Relaxed structures: P63/mmc Co(0001) on Pm-3m MgAu(110)

11 cells of Co(0001) on 4 of MgAu(110), with [5-4-10] along [001]; the film is strained by +5.0% and −1.6% in the plane and −1.9% along its normal. The learned potential PET-MAD placed the film on the substrate, for up to three pairs of terminations. DFT then relaxed up to 6 Å on each side of the interface, with the rest of the substrate held and the rest of the film rigid, and the same atoms of each slab alone.

The interface (Au20Co66Mg20), relaxed in r2SCAN+rVV10:
106
Lattice="6.5066 0 0 0 9.2018 0 0 0 34.56" pbc="T T F"
Mg -0.001 0 6.635
Mg 3.253 0 6.635
Mg -0.001 4.601 6.635
Mg 3.253 4.601 6.635
Au 1.627 2.298 6.799
Au 4.88 2.298 6.799
Au 1.627 6.899 6.799
Au 4.88 6.899 6.799
Au 1.623 -0.001 8.991
Au 4.877 -0.001 8.991
Mg 3.252 2.301 8.995
Mg 6.505 2.301 8.995
Au 1.623 4.6 8.991
Au 4.877 4.6 8.991
Mg 3.252 6.902 8.995
Mg 6.505 6.902 8.995
Mg 0 0 11.287
Mg 3.253 0 11.287
Au 1.627 2.3 11.287
Au 4.88 2.3 11.287
Mg 0 4.601 11.287
Mg 3.253 4.601 11.287
Au 1.627 6.901 11.287
Au 4.88 6.901 11.287
Mg 6.494 2.307 13.546
Au 4.888 0.005 13.58
Mg 3.244 2.304 13.609
Au 1.623 4.605 13.571
Au 4.869 4.621 13.626
Mg 0.006 6.908 13.58
Mg 3.253 6.913 13.562
Au 1.629 9.201 13.639
Au 1.481 2.162 15.83
Au 4.944 2.49 15.83
Au 1.69 6.877 15.843
Au 4.842 6.917 15.831
Mg 3.368 0.071 15.862
Mg 3.141 4.56 15.858
Mg 0.009 4.702 15.854
Mg 6.497 9.099 15.871
Co 6.289 3.421 18.149
Co 1.546 5.169 18.125
Co 3.297 6.853 18.076
Co 5.029 8.511 18.123
Co 0.349 1.037 18.196
Co 4.452 1.725 18.204
Co 2.198 2.713 18.208
Co 4.021 4.287 18.236
Co 5.69 6.014 18.157
Co 0.902 7.713 18.185
Co 2.603 0.187 18.273
Co 5.406 0.703 20.102
Co 3.032 1.563 20.139
Co 0.695 2.401 20.106
Co 4.832 3.193 20.122
Co 2.456 4.094 20.104
Co 0.077 4.887 20.06
Co 4.212 5.766 20.072
Co 1.846 6.58 20.061
Co 5.979 7.416 20.08
Co 3.62 8.243 20.076
Co 1.223 9.081 20.136
Co 2.755 0.136 22.12
Co 0.389 0.991 22.131
Co 4.533 1.812 22.132
Co 2.167 2.664 22.129
Co 6.305 3.497 22.12
Co 3.94 4.328 22.112
Co 1.567 5.168 22.111
Co 5.712 5.993 22.105
Co 3.342 6.834 22.109
Co 0.978 7.661 22.119
Co 5.121 8.507 22.119
Co 5.438 0.714 24.064
Co 3.072 1.55 24.064
Co 0.706 2.386 24.064
Co 4.846 3.223 24.064
Co 2.48 4.059 24.064
Co 0.114 4.896 24.064
Co 4.255 5.733 24.064
Co 1.889 6.569 24.064
Co 6.029 7.406 24.064
Co 3.663 8.242 24.064
Co 1.297 9.079 24.064
Co 2.677 0.156 26.028
Co 0.311 0.992 26.028
Co 4.452 1.829 26.028
Co 2.086 2.665 26.028
Co 6.226 3.502 26.028
Co 3.86 4.338 26.028
Co 1.494 5.175 26.028
Co 5.635 6.011 26.028
Co 3.269 6.848 26.028
Co 0.903 7.685 26.028
Co 5.043 8.521 26.028
Co 5.438 0.714 27.992
Co 3.072 1.55 27.992
Co 0.706 2.386 27.992
Co 4.846 3.223 27.992
Co 2.48 4.059 27.992
Co 0.114 4.896 27.992
Co 4.255 5.733 27.992
Co 1.889 6.569 27.992
Co 6.029 7.406 27.992
Co 3.663 8.242 27.992
Co 1.297 9.079 27.992

The strained slab of P63/mmc Co(0001) alone (Co66), relaxed in r2SCAN+rVV10:
66
Lattice="6.5066 0 0 0 9.2018 0 0 0 23.04" pbc="T T F"
Co 2.724 0.152 6.623
Co 0.357 0.989 6.623
Co 4.498 1.825 6.623
Co 2.132 2.662 6.623
Co 6.273 3.498 6.623
Co 3.907 4.335 6.623
Co 1.54 5.171 6.623
Co 5.681 6.008 6.623
Co 3.315 6.845 6.623
Co 0.949 7.681 6.623
Co 5.09 8.518 6.623
Co 5.417 0.728 8.525
Co 3.051 1.565 8.525
Co 0.685 2.401 8.525
Co 4.825 3.238 8.525
Co 2.459 4.074 8.525
Co 0.093 4.911 8.525
Co 4.234 5.747 8.525
Co 1.868 6.584 8.525
Co 6.008 7.42 8.525
Co 3.642 8.257 8.525
Co 1.276 9.093 8.525
Co 2.771 0.142 10.556
Co 0.405 0.979 10.556
Co 4.545 1.815 10.556
Co 2.179 2.652 10.556
Co 6.32 3.488 10.556
Co 3.954 4.325 10.556
Co 1.588 5.161 10.556
Co 5.728 5.998 10.556
Co 3.362 6.834 10.556
Co 0.996 7.671 10.556
Co 5.137 8.507 10.556
Co 5.46 0.711 12.502
Co 3.094 1.548 12.502
Co 0.728 2.384 12.502
Co 4.868 3.221 12.502
Co 2.502 4.057 12.502
Co 0.136 4.894 12.502
Co 4.277 5.73 12.502
Co 1.911 6.567 12.502
Co 6.051 7.403 12.502
Co 3.685 8.24 12.502
Co 1.319 9.076 12.502
Co 2.699 0.153 14.466
Co 0.333 0.99 14.466
Co 4.474 1.827 14.466
Co 2.108 2.663 14.466
Co 6.248 3.5 14.466
Co 3.882 4.336 14.466
Co 1.516 5.173 14.466
Co 5.657 6.009 14.466
Co 3.291 6.846 14.466
Co 0.925 7.682 14.466
Co 5.065 8.519 14.466
Co 5.46 0.711 16.43
Co 3.094 1.548 16.43
Co 0.728 2.384 16.43
Co 4.868 3.221 16.43
Co 2.502 4.057 16.43
Co 0.136 4.894 16.43
Co 4.277 5.73 16.43
Co 1.911 6.567 16.43
Co 6.051 7.403 16.43
Co 3.685 8.24 16.43
Co 1.319 9.076 16.43
